Relaxed structures from a DFT study of the L12 Al3Sc(111) / 4 atomic planes of hcp Ti(0001) / L12 Al3Sc(111) junction

They can include metastable forms and reference structures, such as a clean host or a free molecule. Learned potentials proposed many of the starting structures, and made any amorphous part.

The stack (30 Al, 10 Sc and 16 Ti atoms), relaxed in r2SCAN under constraints:
56
Lattice="5.81 0 0 -2.905 5.0316 0 0 0 44" pbc="T T F"
Al 1.453 0.839 6.5
Al 4.358 0.839 6.5
Sc 0 3.354 6.5
Al 2.905 3.354 6.5
Al 0 1.677 8.855
Sc 2.905 1.677 8.855
Al -1.453 4.193 8.855
Al 1.453 4.193 8.855
Sc -0.001 0 11.249
Al 2.904 0.001 11.217
Al 1.451 2.516 11.217
Al 4.356 2.516 11.217
Al 1.432 0.829 13.61
Al 4.376 0.828 13.61
Sc -0.001 3.355 13.582
Al 2.904 3.378 13.608
Sc 2.903 1.678 15.899
Al -0.002 1.627 15.996
Al -1.498 4.219 15.996
Al 1.495 4.219 15.997
Ti -0.002 3.354 18.197
Ti 1.46 0.843 18.381
Ti 4.347 0.842 18.38
Ti 2.904 3.344 18.38
Ti 0 1.702 20.585
Ti -1.431 4.179 20.586
Ti 1.431 4.179 20.585
Ti 2.905 1.676 20.7
Ti 0.004 3.352 22.936
Ti 1.478 0.849 23.051
Ti 4.34 0.849 23.05
Ti 2.91 3.327 23.051
Ti 0.005 1.685 25.257
Ti -1.438 4.186 25.257
Ti 1.449 4.186 25.255
Ti 2.911 1.675 25.439
Al 1.414 0.81 27.64
Al 4.407 0.81 27.641
Al 2.911 3.402 27.641
Sc 0.006 3.351 27.738
Al 0.005 1.651 30.029
Al -1.468 4.201 30.027
Al 1.476 4.201 30.028
Sc 2.91 1.674 30.056
Al -1.448 2.513 32.422
Al 1.457 2.513 32.422
Sc -2.901 5.029 32.39
Al 0.004 5.029 32.422
Al 1.455 0.837 34.786
Al 4.36 0.837 34.786
Sc 0.002 3.353 34.786
Al 2.907 3.353 34.786
Al 0.002 1.676 37.141
Sc 2.907 1.676 37.141
Al -1.45 4.191 37.141
Al 1.455 4.191 37.141

The stack (30 Al, 10 Sc and 16 Ti atoms), relaxed in r2SCAN under constraints:
56
Lattice="5.81 0 0 -2.905 5.0316 0 0 0 44" pbc="T T F"
Al 1.453 0.839 6.5
Al 4.358 0.839 6.5
Sc 0 3.354 6.5
Al 2.905 3.354 6.5
Al 0 1.677 8.855
Sc 2.905 1.677 8.855
Al -1.453 4.193 8.855
Al 1.453 4.193 8.855
Al 2.904 0.001 11.217
Sc 5.809 0 11.25
Al 1.451 2.516 11.217
Al 4.356 2.516 11.217
Al 1.432 0.828 13.61
Al 4.375 0.827 13.611
Sc -0.002 3.355 13.582
Al 2.903 3.377 13.609
Sc 2.902 1.678 15.899
Al -0.003 1.626 15.996
Al -1.499 4.219 15.996
Al 1.494 4.219 15.996
Ti -0.003 3.353 18.196
Ti 1.458 0.842 18.381
Ti 4.347 0.841 18.38
Ti 2.903 3.344 18.38
Ti -0.002 1.7 20.584
Ti -1.433 4.177 20.584
Ti 1.43 4.178 20.583
Ti 2.903 1.674 20.7
Ti 0.001 3.351 22.947
Ti 1.481 0.851 23.055
Ti 4.331 0.851 23.055
Ti 2.906 3.317 23.054
Ti 0.002 1.686 25.262
Ti -1.439 4.181 25.26
Ti 1.443 4.181 25.261
Ti 2.908 1.67 25.471
Al -1.4 2.539 27.651
Al 1.407 2.538 27.653
Al 0.003 4.97 27.652
Sc -2.902 5.027 27.761
Al 0.005 1.693 30.043
Al -1.43 4.177 30.04
Al 1.44 4.178 30.041
Sc 2.909 1.672 30.07
Al 1.456 0.832 32.436
Al 4.364 0.832 32.436
Sc 0.006 3.349 32.403
Al 2.911 3.351 32.436
Al -1.445 2.51 34.8
Al 1.46 2.51 34.8
Sc -2.897 5.025 34.8
Al 0.008 5.025 34.8
Al 0.008 1.671 37.155
Sc 2.913 1.671 37.155
Al -1.445 4.187 37.155
Al 1.46 4.187 37.155

The stack (30 Al, 10 Sc and 16 Ti atoms), relaxed in r2SCAN under constraints:
56
Lattice="5.81 0 0 -2.905 5.0316 0 0 0 44" pbc="T T F"
Al 1.453 0.839 6.5
Al 4.358 0.839 6.5
Sc 0 3.354 6.5
Al 2.905 3.354 6.5
Al 0 1.677 8.855
Sc 2.905 1.677 8.855
Al -1.453 4.193 8.855
Al 1.453 4.193 8.855
Al 2.904 0.002 11.218
Al 1.452 2.516 11.218
Al 4.354 2.515 11.217
Sc 5.809 0.001 11.25
Al 1.433 0.829 13.611
Al 4.374 0.829 13.612
Sc -0.002 3.355 13.583
Al 2.903 3.376 13.61
Sc 2.902 1.678 15.891
Al -0.003 1.621 15.999
Al -1.504 4.221 16
Al 1.499 4.222 16
Ti -0.003 3.353 18.18
Ti 1.439 0.832 18.39
Ti 4.367 0.832 18.391
Ti 2.902 3.367 18.389
Ti -1.427 2.531 20.596
Ti 1.422 2.531 20.595
Ti -0.002 4.998 20.597
Ti 2.904 5.031 20.704
Ti -0.002 3.352 22.951
Ti 1.43 0.823 23.068
Ti 4.377 0.823 23.068
Ti 2.903 3.377 23.066
Ti -1.445 2.517 25.27
Ti 1.444 2.517 25.27
Ti 0 5.019 25.271
Ti 2.904 5.028 25.455
Al 1.497 0.861 27.655
Al 4.314 0.862 27.656
Al 2.906 3.301 27.656
Sc 0 3.352 27.753
Al 2.907 0.02 30.044
Al 1.474 2.501 30.041
Al 4.341 2.502 30.043
Sc -2.903 5.029 30.071
Al 0.003 1.674 32.437
Sc 2.908 1.674 32.404
Al -1.45 4.19 32.437
Al 1.455 4.19 32.437
Al 1.457 0.835 34.801
Al 4.362 0.835 34.801
Sc 0.005 3.351 34.801
Al 2.91 3.351 34.801
Al -1.448 2.512 37.155
Al 1.457 2.512 37.155
Sc -2.9 5.028 37.155
Al 0.005 5.028 37.155

The stack (30 Al, 10 Sc and 16 Ti atoms), relaxed in r2SCAN under constraints:
56
Lattice="5.81 0 0 -2.905 5.0316 0 0 0 44" pbc="T T F"
Al 1.453 0.839 6.5
Al 4.358 0.839 6.5
Sc 0 3.354 6.5
Al 2.905 3.354 6.5
Al 0 1.677 8.855
Sc 2.905 1.677 8.855
Al -1.453 4.193 8.855
Al 1.453 4.193 8.855
Al 2.904 0.002 11.218
Al 1.453 2.516 11.218
Al 4.354 2.515 11.217
Sc 5.809 0 11.25
Al 1.434 0.829 13.611
Al 4.374 0.828 13.612
Sc -0.002 3.355 13.583
Al 2.903 3.376 13.61
Sc 2.902 1.678 15.89
Al -0.002 1.621 15.999
Al -1.503 4.221 15.999
Al 1.499 4.222 16
Ti -0.002 3.353 18.179
Ti 1.44 0.832 18.39
Ti 4.367 0.832 18.39
Ti 2.903 3.367 18.388
Ti -1.426 2.532 20.594
Ti 1.424 2.532 20.593
Ti -0.001 4.999 20.595
Ti 5.81 0 20.702
Ti -0.001 3.352 22.959
Ti 1.424 0.82 23.067
Ti 4.385 0.82 23.068
Ti 2.904 3.385 23.066
Ti -1.442 2.52 25.271
Ti 1.441 2.52 25.271
Ti 0 5.016 25.273
Ti 2.905 5.03 25.482
Al 0 1.731 27.663
Al -1.404 4.162 27.663
Al 1.404 4.162 27.662
Sc 2.906 1.674 27.772
Al -1.436 2.523 30.051
Al 1.433 2.524 30.05
Al -0.001 5.008 30.052
Sc 2.904 5.03 30.079
Al 1.452 0.838 32.446
Al 4.354 0.837 32.445
Sc -0.003 3.352 32.413
Al 2.903 3.351 32.446
Al -0.005 1.676 34.81
Sc 2.9 1.676 34.81
Al -1.457 4.192 34.81
Al 1.448 4.192 34.81
Al 1.448 2.515 37.165
Al 4.353 2.515 37.165
Al -0.005 5.031 37.165
Sc 2.9 5.031 37.165

The stack (30 Al, 10 Sc and 16 Ti atoms), relaxed in r2SCAN under constraints:
56
Lattice="5.81 0 0 -2.905 5.0316 0 0 0 44" pbc="T T F"
Al 1.453 0.839 6.5
Al 4.358 0.839 6.5
Sc 0 3.354 6.5
Al 2.905 3.354 6.5
Al 0 1.677 8.855
Sc 2.905 1.677 8.855
Al -1.453 4.193 8.855
Al 1.453 4.193 8.855
Al 2.904 0 11.217
Al 1.451 2.516 11.218
Al 4.356 2.516 11.217
Sc -0.001 0 11.25
Al 1.432 0.828 13.61
Al 4.376 0.827 13.61
Sc -0.002 3.355 13.583
Al 2.903 3.378 13.609
Sc 2.903 1.678 15.896
Al -0.001 1.631 16
Al -1.496 4.217 16.001
Al 1.491 4.216 16.001
Ti -0.008 3.355 18.218
Ti 1.456 0.836 18.382
Ti 4.348 0.842 18.371
Ti 2.907 3.348 18.381
Ti 0.004 1.699 20.585
Ti -1.431 4.177 20.633
Ti 1.434 4.174 20.584
Ti 2.902 1.676 20.664
Ti 1.453 0.801 23.045
Ti 4.365 0.832 22.982
Ti -0.019 3.363 23.014
Ti 2.936 3.369 23.044
Ti -0.001 1.673 25.254
Ti 2.916 1.669 25.264
Ti 1.455 4.193 25.25
Ti -1.443 4.185 25.452
Al 2.927 0.006 27.659
Al 5.799 0.007 27.658
Al 4.363 2.492 27.661
Sc 1.458 2.512 27.813
Al 1.457 0.818 30.111
Sc 4.362 0.834 30.098
Al -0.009 3.358 30.109
Al 2.922 3.357 30.11
Al 0.007 1.675 32.471
Al 2.905 1.675 32.471
Sc -1.45 4.189 32.468
Al 1.456 4.186 32.471
Al -1.45 2.512 34.847
Sc 1.455 2.512 34.847
Al -2.903 5.028 34.847
Al 0.002 5.028 34.847
Al 1.455 0.835 37.201
Sc 4.36 0.835 37.201
Al 0.002 3.351 37.201
Al 2.907 3.351 37.201

The stack (30 Al, 10 Sc and 16 Ti atoms), relaxed in r2SCAN under constraints:
56
Lattice="5.81 0 0 -2.905 5.0316 0 0 0 44" pbc="T T F"
Al 1.453 0.839 6.5
Al 4.358 0.839 6.5
Sc 0 3.354 6.5
Al 2.905 3.354 6.5
Al 0 1.677 8.855
Sc 2.905 1.677 8.855
Al -1.453 4.193 8.855
Al 1.453 4.193 8.855
Sc 0 0 11.231
Al 2.905 0.003 11.229
Al 1.455 2.514 11.228
Al 4.354 2.513 11.228
Al 1.44 0.831 13.588
Al 4.37 0.83 13.59
Sc 0 3.354 13.6
Al 2.905 3.369 13.588
Sc 2.903 1.676 15.886
Al -0.002 1.697 16.036
Al -1.436 4.181 16.036
Al 1.434 4.182 16.037
Ti 0 0.001 18.233
Ti -1.44 2.522 18.443
Ti 1.44 2.522 18.443
Ti 0 5.018 18.445
Ti 1.431 0.824 20.653
Ti 4.384 0.824 20.653
Ti 0.002 3.353 20.75
Ti 2.907 3.381 20.653
Ti -2.9 5.03 22.996
Ti -1.427 2.527 23.119
Ti 1.436 2.527 23.118
Ti 0.005 5.005 23.119
Ti 1.451 0.832 25.321
Ti 4.372 0.832 25.322
Ti 2.911 3.361 25.323
Ti 0.007 3.352 25.506
Al 2.911 0.047 27.707
Al 1.502 2.487 27.707
Al 4.32 2.487 27.706
Sc -2.899 5.028 27.803
Al 1.476 0.846 30.094
Al 4.343 0.847 30.093
Al 2.91 3.329 30.095
Sc 0.005 3.351 30.121
Al 0.004 1.675 32.488
Sc 2.908 1.675 32.455
Al -1.449 4.191 32.488
Al 1.456 4.191 32.488
Al -1.451 2.515 34.852
Al 1.454 2.515 34.852
Sc -2.903 5.031 34.852
Al 0.002 5.031 34.852
Al 1.454 0.838 37.206
Al 4.359 0.838 37.206
Sc 0.002 3.353 37.206
Al 2.907 3.353 37.206

One of the parted halves (15 Al, 5 Sc and 16 Ti atoms), relaxed in r2SCAN with the first 8 atoms held:
36
Lattice="5.81 0 0 -2.905 5.0316 0 0 0 44" pbc="T T F"
Al 1.453 0.839 6.5
Al 4.358 0.839 6.5
Sc 0 3.354 6.5
Al 2.905 3.354 6.5
Al 0 1.677 8.855
Sc 2.905 1.677 8.855
Al -1.453 4.193 8.855
Al 1.453 4.193 8.855
Al 2.903 0.003 11.218
Al 1.452 2.516 11.218
Al 4.354 2.515 11.218
Sc 5.809 0.001 11.252
Al 1.433 0.83 13.612
Al 4.373 0.829 13.613
Sc -0.002 3.356 13.584
Al 2.903 3.376 13.611
Sc 2.901 1.679 15.891
Al -0.003 1.623 16.002
Al -1.503 4.222 16.002
Al 1.497 4.222 16.003
Ti -0.003 3.354 18.185
Ti 1.441 0.836 18.391
Ti 4.362 0.836 18.392
Ti 2.902 3.366 18.391
Ti -1.425 2.537 20.595
Ti 1.416 2.536 20.594
Ti -0.004 4.996 20.595
Ti 5.807 0.003 20.677
Ti -0.004 3.358 22.996
Ti 1.445 0.841 23.075
Ti 4.357 0.841 23.073
Ti 2.901 3.365 23.075
Ti -1.434 2.533 25.219
Ti 1.427 2.534 25.219
Ti -0.002 5.01 25.218
Ti -0.004 0.007 25.28

One of the parted halves (15 Al, 5 Sc and 16 Ti atoms, net moment 4.5 μB), relaxed in r2SCAN with the first 8 atoms held:
36
Lattice="5.81 0 0 -2.905 5.0316 0 0 0 44" pbc="T T F"
Al 1.453 0.839 6.5
Al 4.358 0.839 6.5
Sc 0 3.354 6.5
Al 2.905 3.354 6.5
Al 0 1.677 8.855
Sc 2.905 1.677 8.855
Al -1.453 4.193 8.855
Al 1.453 4.193 8.855
Al 2.903 0.003 11.219
Al 1.452 2.516 11.219
Al 4.353 2.515 11.219
Sc 5.808 0.001 11.253
Al 1.432 0.83 13.614
Al 4.372 0.829 13.615
Sc -0.004 3.356 13.585
Al 2.901 3.376 13.613
Sc 2.899 1.679 15.893
Al -0.005 1.625 16.005
Al -1.504 4.221 16.005
Al 1.494 4.221 16.006
Ti -0.005 3.354 18.195
Ti 1.44 0.835 18.393
Ti 4.359 0.836 18.394
Ti 2.9 3.364 18.393
Ti -1.426 2.536 20.599
Ti 1.414 2.536 20.598
Ti -0.007 4.994 20.6
Ti 5.804 0.001 20.675
Ti -0.008 3.354 23.045
Ti 1.443 0.838 23.084
Ti 4.351 0.837 23.084
Ti 2.897 3.356 23.083
Ti 5.802 0 25.299
Ti 1.442 2.518 25.277
Ti 4.353 2.517 25.277
Ti -0.008 5.027 25.277

One of the parted halves (15 Al and 5 Sc atoms), relaxed in r2SCAN with the first 8 atoms held:
20
Lattice="5.81 0 0 -2.905 5.0316 0 0 0 44" pbc="T T F"
Al -0.005 1.676 34.81
Sc 2.9 1.676 34.81
Al -1.457 4.192 34.81
Al 1.448 4.192 34.81
Al 1.448 2.515 37.165
Al 4.353 2.515 37.165
Al -0.005 5.031 37.165
Sc 2.9 5.031 37.165
Al 0.001 1.707 27.605
Al -1.424 4.174 27.601
Al 1.418 4.171 27.603
Sc 2.903 1.673 27.759
Al -1.434 2.526 30.044
Al 1.424 2.526 30.042
Al -0.005 5 30.045
Sc 2.9 5.028 30.099
Al 1.452 0.839 32.44
Al 4.348 0.839 32.44
Al 2.901 3.347 32.44
Sc -0.005 3.352 32.431
